Relaxed structures from a DFT study of these cases:
- H2O adsorbed on a full inhibitor layer of 3-hexyne (bound by hexyne + H* → C6H11*; 3.0 per nm²) on hydroxylated monoclinic ZrO2(-111), with 4.5 bridging OH per nm²
- the reaction C6H11O* + H2O → C6H12O + OH* at a full inhibitor layer of 3-hexyne (bound by hexyne + H* → C6H11*; 3.0 per nm²) on hydroxylated monoclinic ZrO2(-111), with 4.5 bridging OH per nm²
- the reaction C6H11* + H2O → C6H12O + H* at a full inhibitor layer of 3-hexyne (bound by hexyne + H* → C6H11*; 3.0 per nm²) on hydroxylated monoclinic ZrO2(-111), with 4.5 bridging OH per nm²

They can include metastable forms and reference structures, such as a clean host or a free molecule. Learned potentials proposed many of the starting structures, and made any amorphous part.

A slab (C24H54O79Zr36), relaxed in r2SCAN+rVV10 with the first 45 atoms held:
193
Lattice="11.9703 0 0 -4.9808 11.1149 0 0 0 30" pbc="T T F"
H 0.136 2.003 6.001
H 6.455 5.707 6.001
H 0.808 9.414 6
H 7.439 2.711 6.131
H 1.79 6.416 6.131
H -3.862 10.115 6.135
O -0.314 2.757 6.399
O 6.005 6.461 6.4
O 0.357 10.167 6.4
O 7.946 3.331 6.665
O 2.297 7.037 6.664
O -3.355 10.739 6.665
O 10.665 0.424 7.316
O 5.014 4.129 7.315
O -0.636 7.834 7.316
O 4.149 0.677 7.63
O 8.146 0.699 7.563
Zr 9.684 2.355 7.648
O -1.501 4.382 7.631
O 2.496 4.404 7.561
Zr 4.033 6.059 7.648
O -3.155 8.109 7.562
O 4.819 8.087 7.63
Zr -1.617 9.764 7.648
Zr 3.741 2.632 8.046
Zr -1.91 6.337 8.046
Zr 4.411 10.042 8.046
Zr 6.226 0.108 8.101
Zr 0.575 3.813 8.1
Zr 6.894 7.518 8.101
O 1.751 2.014 8.175
O 8.07 5.719 8.178
O 2.42 9.424 8.178
Zr 0.501 0.4 8.405
Zr 6.821 4.106 8.405
Zr 1.17 7.811 8.405
O 5.89 2.14 8.743
O 0.24 5.845 8.743
O 6.559 9.55 8.743
O -0.659 2.231 9.026
O 5.661 5.936 9.027
O 0.01 9.641 9.027
O 8.57 3.07 9.241
O 2.919 6.775 9.241
O -2.731 10.48 9.241
O 3.795 3.017 9.985
O -1.85 6.713 9.985
O 4.465 10.43 9.986
O 6.68 0.18 10.315
O 1.029 3.892 10.307
O 7.346 7.594 10.312
O 0.246 0.319 10.542
O 6.566 4.021 10.539
O 0.914 7.727 10.54
Zr 5.561 2.031 10.848
Zr -0.091 5.734 10.852
Zr 6.207 9.45 10.865
O -1.404 4.171 11.048
O 4.913 7.869 11.045
O 4.254 0.471 11.052
Zr 6.054 6.035 11.144
Zr -0.265 2.326 11.156
Zr 0.397 9.741 11.163
Zr 8.621 3.539 11.264
Zr 2.964 7.251 11.272
Zr -2.678 10.972 11.26
O 9.753 1.729 11.439
O 4.098 5.446 11.428
O -1.562 9.147 11.408
Zr 8.437 0.148 11.594
Zr 2.772 3.874 11.58
Zr -2.87 7.567 11.566
O 1.803 1.877 11.887
O 8.131 5.556 11.877
O 2.45 9.272 11.899
O 7.301 1.985 12.082
O 1.648 5.696 12.087
O -3.989 9.401 12.069
O 4.557 2.96 12.429
O -1.083 6.66 12.441
O 5.176 10.286 12.451
O -0.188 2.856 13.156
O 6.18 6.529 13.16
O 0.422 10.153 13.203
O -2.31 11.067 13.442
O 8.922 3.658 13.475
O 3.286 7.353 13.476
O 8.093 0.044 13.707
O 2.459 3.76 13.696
O -3.195 7.467 13.668
O 0.208 0.206 14.033
Zr 1.516 1.756 14.044
Zr 7.851 5.47 14.03
Zr 2.189 9.179 14.052
Zr -3.578 9.491 14.245
Zr 7.698 2.034 14.352
Zr 4.558 3.303 14.374
O 6.585 3.879 14.39
Zr 2.075 5.742 14.382
Zr -1.081 7.011 14.396
O 0.938 7.591 14.429
Zr 5.224 10.739 14.454
O 5.702 1.465 14.57
O 0.086 5.178 14.617
Zr -1.269 3.6 14.679
Zr 5.061 7.323 14.67
O 6.473 8.917 14.678
O 9.769 1.65 14.816
O 4.205 5.352 14.794
Zr -0.617 10.983 14.761
O -1.558 8.993 14.91
O 3.295 1.783 15.134
O -2.34 5.482 15.111
O 3.971 9.145 15.135
O 0.325 2.548 15.737
O 1.145 10.107 15.747
O 6.813 6.286 15.795
O -3.359 10.552 16.14
H 1.662 10.779 16.215
O 7.623 1.882 16.444
H 0.808 3.039 16.43
O 2.132 5.61 16.406
H 7.025 10.837 16.537
H 11.097 0.956 16.574
O 6.065 11.097 16.587
H 8.658 4.188 16.651
H 6.118 4.078 16.761
C 5.956 6.192 16.824
H 0.675 7.645 16.836
H 5.826 8.286 16.918
H 3.549 0.815 17.089
H -3.495 8.269 17.097
C -2.555 10.174 17.147
H 4.506 4.707 17.162
H -0.726 6.579 17.155
C 5.36 7.353 17.237
C 8.533 2.232 17.346
H 2.564 3.272 17.317
C 9.099 3.468 17.337
C 5.579 4.829 17.345
C -1.494 10.931 17.523
C 1.703 5.159 17.575
C 0.11 7.127 17.61
H 3.377 7.952 17.633
H -0.986 4.356 17.848
C -2.993 8.91 17.832
H 8.74 0.201 17.898
C 1.956 3.89 17.982
C 4.203 7.475 18.176
H -2.142 8.35 18.209
C 10.048 4.059 18.341
H 9.017 5.972 18.333
H -0.312 7.886 18.262
C 8.799 1.178 18.386
C 0.991 6.186 18.415
H 0.443 10.616 18.374
H 1.55 1.214 18.54
H -0.026 1.991 18.503
H 3.846 6.484 18.458
H 7.158 9.793 18.653
C -0.604 10.664 18.699
H 9.807 1.268 18.793
C 5.862 4.609 18.83
H 1.748 6.784 18.934
H 6.931 4.544 19.011
C -3.952 9.211 18.988
H 6.758 1.252 19.101
C 0.893 1.894 19.084
H 10.338 3.312 19.083
C 9.476 5.288 19.052
H 4.839 9.313 19.138
H -0.826 9.688 19.135
H 5.411 3.669 19.155
H 0.414 5.692 19.197
C 1.556 3.257 19.28
H 4.398 1.616 19.368
H 5.452 5.408 19.448
C 4.504 8.313 19.418
H 7.648 8.281 19.423
C 7.767 1.267 19.511
H -1.718 5.838 19.59
C 4.231 0.618 19.783
H 0.885 3.912 19.841
H 8.713 5.004 19.777
H -3.445 9.782 19.769
H 2.44 3.124 19.919
H 0.641 1.427 20.041
H 5.287 7.858 20.028
H 3.609 8.419 20.037
H 7.885 2.195 20.075
H 7.868 0.429 20.204
H 3.225 0.608 20.207
H 4.948 0.467 20.592

A slab (C24H52O78Zr36), relaxed in r2SCAN+rVV10 with the first 45 atoms held:
190
Lattice="11.9703 0 0 -4.9808 11.1149 0 0 0 30" pbc="T T F"
H 0.136 2.003 6.001
H 6.455 5.707 6.001
H 0.808 9.414 6
H 7.439 2.711 6.131
H 1.79 6.416 6.131
H -3.862 10.115 6.135
O -0.314 2.757 6.399
O 6.005 6.461 6.4
O 0.357 10.167 6.4
O 7.946 3.331 6.665
O 2.297 7.037 6.664
O -3.355 10.739 6.665
O 10.665 0.424 7.316
O 5.014 4.129 7.315
O -0.636 7.834 7.316
O 4.149 0.677 7.63
O 8.146 0.699 7.563
Zr 9.684 2.355 7.648
O -1.501 4.382 7.631
O 2.496 4.404 7.561
Zr 4.033 6.059 7.648
O -3.155 8.109 7.562
O 4.819 8.087 7.63
Zr -1.617 9.764 7.648
Zr 3.741 2.632 8.046
Zr -1.91 6.337 8.046
Zr 4.411 10.042 8.046
Zr 6.226 0.108 8.101
Zr 0.575 3.813 8.1
Zr 6.894 7.518 8.101
O 1.751 2.014 8.175
O 8.07 5.719 8.178
O 2.42 9.424 8.178
Zr 0.501 0.4 8.405
Zr 6.821 4.106 8.405
Zr 1.17 7.811 8.405
O 5.89 2.14 8.743
O 0.24 5.845 8.743
O 6.559 9.55 8.743
O -0.659 2.231 9.026
O 5.661 5.936 9.027
O 0.01 9.641 9.027
O 8.57 3.07 9.241
O 2.919 6.775 9.241
O -2.731 10.48 9.241
O 3.797 3.007 9.989
O -1.862 6.711 9.981
O 4.459 10.41 9.988
O 6.677 0.178 10.316
O 1.026 3.884 10.309
O 7.344 7.592 10.305
O 0.245 0.315 10.542
O 6.568 4.017 10.541
O 0.916 7.729 10.537
Zr -0.093 5.736 10.847
Zr 6.227 9.436 10.846
Zr 5.554 2.031 10.855
O 4.253 0.468 11.078
O -1.4 4.17 11.078
O 4.921 7.871 11.072
Zr -0.267 2.324 11.158
Zr 6.052 6.03 11.151
Zr 0.397 9.737 11.169
Zr 8.622 3.531 11.264
Zr 2.965 7.242 11.273
Zr -2.683 10.955 11.271
O 9.737 1.723 11.402
O 4.1 5.437 11.416
O -1.564 9.153 11.401
Zr 8.42 0.152 11.581
Zr 2.776 3.873 11.579
Zr -2.877 7.584 11.572
O 1.814 1.86 11.887
O 8.129 5.556 11.88
O 2.465 9.254 11.904
O 7.298 1.98 12.091
O 1.651 5.699 12.067
O -4.004 9.404 12.078
O 4.573 2.96 12.444
O -1.084 6.705 12.402
O 5.214 10.338 12.43
O -0.212 2.732 13.167
O 6.129 6.475 13.175
O 0.448 10.158 13.199
O 8.935 3.62 13.485
O 3.285 7.311 13.5
O -2.357 11.035 13.499
O 8.087 0.023 13.69
O 2.473 3.772 13.674
O -3.203 7.461 13.671
Zr 1.512 1.756 14.032
Zr 7.857 5.447 14.015
Zr 2.182 9.154 14.055
O 0.248 0.169 14.344
Zr 7.729 2.015 14.357
Zr 4.571 3.316 14.394
O 6.591 3.866 14.382
O 0.045 5.15 14.441
Zr 2.043 5.715 14.401
Zr -1.088 6.997 14.352
Zr -3.571 9.454 14.374
Zr 5.24 10.686 14.371
O 0.934 7.565 14.461
O 6.426 8.876 14.631
O 5.749 1.482 14.679
Zr -1.264 3.58 14.726
Zr 5.053 7.277 14.712
O 9.817 1.563 14.783
Zr -0.603 11.004 14.77
O -1.497 8.988 14.856
O 4.163 5.329 14.953
O 3.308 1.791 15.084
O -2.335 5.471 15.075
O 3.969 9.133 15.146
O 0.46 2.663 15.71
O 6.824 6.31 15.72
O 1.129 10.072 15.732
H 0.965 3.229 16.31
H 1.631 10.627 16.339
O 1.857 5.461 16.388
O -3.411 9.842 16.436
O 7.91 2.122 16.462
H -2.992 7.24 16.686
H 6.429 4.133 16.805
H 9.043 4.379 16.89
C 6.181 6.226 16.898
H 2.917 0.86 17.01
H 0.939 7.829 16.994
H 6.05 8.31 16.971
H 3.56 10.502 17.036
C 9.012 2.308 17.158
C 9.626 3.532 17.234
C -2.339 9.905 17.188
H 10.531 0.842 17.338
H 2.651 7.913 17.279
C -1.594 11.052 17.331
H 5.749 1.52 17.355
C 5.682 7.383 17.413
H 2.774 3.344 17.465
C 6.02 4.862 17.506
H 4.949 4.656 17.619
H -0.878 8.454 17.589
H -0.597 4.667 17.69
C 2.042 5.283 17.692
C -2.787 7.451 17.735
C 1.69 7.778 17.778
C 9.603 1.109 17.863
C -1.901 8.661 17.917
C 3.697 11.024 17.985
H -0.467 2.987 18.112
C -1.162 3.829 18.119
C 2.513 4.12 18.186
H -2.314 6.564 18.159
H 8.218 7.591 18.218
H 0.222 10.354 18.248
C 5.207 1.39 18.295
C 4.481 0.054 18.363
H 7.697 0.204 18.36
H 4.504 2.219 18.385
C 1.628 6.464 18.54
H 1.538 8.625 18.45
H 4.098 8.15 18.604
C 4.97 7.506 18.723
H 4.119 10.3 18.682
H 7.753 5.055 18.807
H 9.928 1.424 18.858
C 6.724 4.703 18.857
H 0.6 6.304 18.896
H 4.588 6.534 19.043
H -1.807 8.91 18.982
H 5.932 1.485 19.107
H 6.751 3.648 19.133
H 2.345 1.643 19.352
H 2.25 6.511 19.435
H -0.92 11.046 19.373
H 6.26 9.086 19.473
C 2.685 3.773 19.633
C -1.51 4.176 19.571
H -2.12 5.078 19.636
H 6.216 5.248 19.652
C 5.864 8.122 19.804
H 0.923 2.526 19.891
H 3.753 3.693 19.885
C 2.006 2.452 20.004
H 9.894 3.37 20.044
H 6.716 7.48 20.033
H -0.603 4.344 20.157
H 2.289 4.571 20.266
H 5.303 8.286 20.726
H 2.223 2.169 21.036

A slab (C18H42O78Zr36), relaxed in r2SCAN+rVV10 with the first 45 atoms held:
174
Lattice="11.9703 0 0 -4.9808 11.1149 0 0 0 30" pbc="T T F"
H 0.136 2.003 6.001
H 6.455 5.707 6.001
H 0.808 9.414 6
H 7.439 2.711 6.131
H 1.79 6.416 6.131
H -3.862 10.115 6.135
O -0.314 2.757 6.399
O 6.005 6.461 6.4
O 0.357 10.167 6.4
O 7.946 3.331 6.665
O 2.297 7.037 6.664
O -3.355 10.739 6.665
O 10.665 0.424 7.316
O 5.014 4.129 7.315
O -0.636 7.834 7.316
O 4.149 0.677 7.63
O 8.146 0.699 7.563
Zr 9.684 2.355 7.648
O -1.501 4.382 7.631
O 2.496 4.404 7.561
Zr 4.033 6.059 7.648
O -3.155 8.109 7.562
O 4.819 8.087 7.63
Zr -1.617 9.764 7.648
Zr 3.741 2.632 8.046
Zr -1.91 6.337 8.046
Zr 4.411 10.042 8.046
Zr 6.226 0.108 8.101
Zr 0.575 3.813 8.1
Zr 6.894 7.518 8.101
O 1.751 2.014 8.175
O 8.07 5.719 8.178
O 2.42 9.424 8.178
Zr 0.501 0.4 8.405
Zr 6.821 4.106 8.405
Zr 1.17 7.811 8.405
O 5.89 2.14 8.743
O 0.24 5.845 8.743
O 6.559 9.55 8.743
O -0.659 2.231 9.026
O 5.661 5.936 9.027
O 0.01 9.641 9.027
O 8.57 3.07 9.241
O 2.919 6.775 9.241
O -2.731 10.48 9.241
O 3.798 3.024 9.983
O -1.86 6.711 9.986
O 4.468 10.413 9.992
O 6.683 0.18 10.314
O 1.025 3.892 10.302
O 7.352 7.601 10.321
O 0.244 0.314 10.544
O 6.566 4.02 10.541
O 0.913 7.728 10.541
Zr 5.557 2.03 10.848
Zr -0.095 5.736 10.845
Zr 6.228 9.44 10.856
O 4.249 0.472 11.028
O -1.404 4.163 11.055
O 4.92 7.874 11.054
Zr -0.27 2.331 11.152
Zr 6.053 6.036 11.155
Zr 0.39 9.741 11.175
Zr 8.62 3.534 11.269
Zr 2.964 7.254 11.274
Zr -2.679 10.97 11.255
O 9.745 1.72 11.421
O 4.103 5.447 11.432
O -1.569 9.143 11.402
Zr 8.423 0.149 11.581
Zr 2.774 3.878 11.573
Zr -2.871 7.569 11.591
O 1.798 1.885 11.873
O 8.123 5.549 11.886
O 2.455 9.268 11.902
O 7.296 1.98 12.084
O 1.651 5.697 12.067
O -3.997 9.41 12.116
O 4.557 2.951 12.432
O -1.107 6.628 12.428
O 5.214 10.313 12.453
O -0.196 2.798 13.169
O 6.161 6.52 13.182
O 0.421 10.191 13.189
O -2.32 11.088 13.396
O 8.929 3.624 13.482
O 3.309 7.347 13.481
O 8.085 0.03 13.686
O 2.469 3.776 13.686
O -3.205 7.447 13.693
Zr 1.534 1.781 14.032
Zr 7.867 5.451 14.032
Zr 2.159 9.184 14.051
O 0.254 0.196 14.289
Zr 7.695 2.005 14.348
O 0.921 7.587 14.297
Zr -3.528 9.504 14.321
Zr 4.573 3.299 14.38
O 6.595 3.862 14.405
Zr 2.083 5.765 14.362
Zr -1.076 6.965 14.384
Zr 5.245 10.709 14.397
O 5.702 1.463 14.617
O 0.108 5.147 14.626
Zr -1.263 3.557 14.725
Zr 5.066 7.301 14.711
O 9.8 1.589 14.781
O -1.478 8.937 14.78
O 6.498 8.927 14.763
Zr -0.697 10.978 14.775
O 4.191 5.334 14.867
O -2.335 5.43 15.115
O 3.977 9.145 15.122
O 3.294 1.815 15.152
O 0.412 2.588 15.743
O 6.838 6.287 15.78
O 1.067 10.084 15.762
O -2.648 10.571 16.029
H 1.592 10.757 16.221
H 1.891 0.212 16.433
H 0.892 3.161 16.37
O 2.071 6.047 16.37
O 7.739 1.815 16.452
H 6.36 4.073 16.783
H 8.776 4.15 16.774
H 0.236 7.795 16.817
H 11.023 0.7 16.938
C 6.051 6.161 16.855
H 4.839 10.464 16.855
H 5.881 8.241 16.97
H 2.725 3.739 17.146
H -0.933 6.469 17.139
C 8.741 2.114 17.258
C 9.313 3.353 17.28
H 4.728 4.567 17.251
C 5.445 7.3 17.308
C 5.793 4.779 17.391
C 10.297 0.101 17.496
C 1.686 5.503 17.514
C -0.22 7.172 17.589
H -0.839 4.401 17.712
C 2.064 4.246 17.852
H 3.588 8.031 17.992
C 9.224 0.991 18.143
C -1.572 3.772 18.231
H -0.794 7.833 18.241
H 0.966 1.718 18.271
H 5.862 10.65 18.252
H 8.356 0.382 18.408
C 0.859 6.421 18.374
C 4.392 7.385 18.366
H 2.714 1.649 18.488
H 3.936 6.404 18.521
H -1.002 2.898 18.554
H 1.538 7.161 18.814
C 1.782 2.002 18.941
C 6.153 4.586 18.864
H 9.62 1.407 19.071
C 1.824 3.517 19.141
H 6.111 3.523 19.112
H 7.163 4.935 19.071
H 9.397 5.468 19.141
H 0.423 5.868 19.206
C 9.877 4.536 19.448
H 5.465 5.114 19.524
H 0.897 3.854 19.613
H 5.306 8.956 19.565
C 4.906 7.948 19.693
H 1.647 1.473 19.887
H 2.623 3.748 19.861
H 9.136 3.94 19.986
H -1.291 4.787 20.146
H 5.707 7.329 20.1
H 4.103 7.998 20.431

A molecule (C6H12O), relaxed in r2SCAN+rVV10:
19
C6H12O
H 1.227 -0.014 1.148
C 0.82 2.824 0.294
C -0.089 1.748 0.896
C 0.373 0.357 0.593
C -0.142 -0.455 -0.337
C 0.344 -1.833 -0.636
C -0.704 -2.906 -0.336
H 1.842 2.709 0.659
H 0.479 3.828 0.553
H 0.851 2.74 -0.794
H -1.118 1.912 0.55
H -0.135 1.886 1.981
H 0.617 -1.882 -1.696
H 1.251 -2.014 -0.058
H -0.974 -2.896 0.721
H -0.322 -3.898 -0.581
H -1.609 -2.737 -0.918
O -1.206 -0.128 -1.135
H -1.503 0.759 -0.905
